Relaxed crystal structures

Sr2GaGeP (P21/m), relaxed in HSE06:
{"group": "P2_1/m", "cell": {"a": 7.513, "b": 4.256, "c": 9.387, "beta": 107.51}, "sites": [["Sr", "2e", 0.1828, 0.25, 0.3999], ["Sr", "2e", 0.2286, 0.25, 0.9662], ["Ga", "2e", 0.5025, 0.25, 0.7338], ["Ge", "2e", 0.6863, 0.25, 0.3014], ["P", "2e", 0.8222, 0.25, 0.8228]]}

Sr2GaGeP (Cmc21), relaxed in HSE06:
{"group": "Cmc2_1", "cell": {"a": 4.336, "b": 16.225, "c": 7.648}, "sites": [["Sr", "4a", 0, 0.7105, 0.068], ["Sr", "4a", 0, 0.54, 0.7246], ["Ga", "4a", 0, 0.0836, 0.3733], ["Ge", "4a", 0, 0.0653, 0.0247], ["P", "4a", 0, 0.6649, 0.4463]]}

SrGeSe2 (Pmc21), relaxed in HSE06:
{"group": "Pmc2_1", "cell": {"a": 4.223, "b": 4.302, "c": 11.547}, "sites": [["Sr", "2a", 0, 0.208, 0], ["Ge", "2b", 0.5, 0.3707, 0.2314], ["Se", "2a", 0, 0.2628, 0.7196], ["Se", "2b", 0.5, 0.295, 0.4394]]}

SrGeSe2 (P21/c), relaxed in HSE06:
{"group": "P2_1/c", "cell": {"a": 6.104, "b": 12.398, "c": 6.149, "beta": 93.36}, "sites": [["Sr", "4e", -0.0133, 0.1264, 0.2422], ["Ge", "4e", 0.5111, 0.1429, 0.7384], ["Se", "4e", 0.4857, 0.1558, 0.155], ["Se", "4e", 0.9281, 0.1241, 0.7396]]}
